Relaxed structures: Fr2KYI6

In Fr2KYI6, every Y atom was replaced by Sc, La or Lu. Each began in the structure of Fr2KYI6, and the atoms and the lattice relaxed within its symmetry.

Fr2KYI6 (Fm-3m), relaxed in LDA (VASP):
{"group": "Fm-3m", "cell": {"a": 12.237}, "sites": [["Fr", "8c", 0.25, 0.25, 0.25], ["I", "24e", 0, 0, 0.2598], ["K", "4a", 0, 0, 0], ["Y", "4b", 0, 0, 0.5]]}

Fr2KYI6 (Fm-3m), relaxed in SCAN+rVV10 (VASP):
{"group": "Fm-3m", "cell": {"a": 12.546}, "sites": [["Fr", "8c", 0.25, 0.25, 0.25], ["I", "24e", 0, 0, 0.2612], ["K", "4a", 0, 0, 0], ["Y", "4b", 0, 0, 0.5]]}

Fr2KScI6 (Fm-3m), relaxed in PBEsol (our DFT code):
{"group": "Fm-3m", "cell": {"a": 12.255}, "sites": [["Fr", "8c", 0.25, 0.25, 0.25], ["I", "24e", 0, 0, 0.2677], ["K", "4a", 0, 0, 0], ["Sc", "4b", 0, 0, 0.5]]}

Fr2KScI6 (Fm-3m), relaxed in SCAN+rVV10 (VASP):
{"group": "Fm-3m", "cell": {"a": 12.304}, "sites": [["Fr", "8c", 0.25, 0.25, 0.25], ["I", "24e", 0, 0, 0.2665], ["K", "4a", 0, 0, 0], ["Sc", "4b", 0, 0, 0.5]]}

Fr2KLaI6 (Fm-3m), relaxed in PBEsol (our DFT code):
{"group": "Fm-3m", "cell": {"a": 12.775}, "sites": [["Fr", "8c", 0.25, 0.25, 0.25], ["I", "24e", 0, 0, 0.2572], ["K", "4a", 0, 0, 0], ["La", "4b", 0, 0, 0.5]]}

Fr2KLaI6 (Fm-3m), relaxed in SCAN+rVV10 (VASP):
{"group": "Fm-3m", "cell": {"a": 12.808}, "sites": [["Fr", "8c", 0.25, 0.25, 0.25], ["I", "24e", 0, 0, 0.256], ["K", "4a", 0, 0, 0], ["La", "4b", 0, 0, 0.5]]}

Fr2KLuI6 (Fm-3m), relaxed in PBEsol (our DFT code):
{"group": "Fm-3m", "cell": {"a": 12.417}, "sites": [["Fr", "8c", 0.25, 0.25, 0.25], ["I", "24e", 0, 0, 0.2642], ["K", "4a", 0, 0, 0], ["Lu", "4b", 0, 0, 0.5]]}

Fr2KLuI6 (Fm-3m), relaxed in LDA (VASP):
{"group": "Fm-3m", "cell": {"a": 12.146}, "sites": [["Fr", "8c", 0.25, 0.25, 0.25], ["I", "24e", 0, 0, 0.2618], ["K", "4a", 0, 0, 0], ["Lu", "4b", 0, 0, 0.5]]}

Fr2KLuI6 (Fm-3m), relaxed in SCAN+rVV10 (VASP):
{"group": "Fm-3m", "cell": {"a": 12.441}, "sites": [["Fr", "8c", 0.25, 0.25, 0.25], ["I", "24e", 0, 0, 0.2638], ["K", "4a", 0, 0, 0], ["Lu", "4b", 0, 0, 0.5]]}

Fr2KScI6 (Fm-3m), held on the lattice of Fr2KYI6, relaxed in r2SCAN (our DFT code):
{"group": "Fm-3m", "cell": {"a": 12.7}, "sites": [["Fr", "8c", 0.25, 0.25, 0.25], ["I", "24e", 0, 0, 0.2709], ["K", "4a", 0, 0, 0], ["Sc", "4b", 0, 0, 0.5]]}

Fr2KScI6 (Fm-3m), held on the lattice of Fr2KYI6, relaxed in PBEsol (our DFT code):
{"group": "Fm-3m", "cell": {"a": 12.509}, "sites": [["Fr", "8c", 0.25, 0.25, 0.25], ["I", "24e", 0, 0, 0.2705], ["K", "4a", 0, 0, 0], ["Sc", "4b", 0, 0, 0.5]]}

Fr2KScI6 (Fm-3m), held on the lattice of Fr2KYI6, relaxed in SCAN+rVV10 (VASP):
{"group": "Fm-3m", "cell": {"a": 12.545}, "sites": [["Fr", "8c", 0.25, 0.25, 0.25], ["I", "24e", 0, 0, 0.269], ["K", "4a", 0, 0, 0], ["Sc", "4b", 0, 0, 0.5]]}
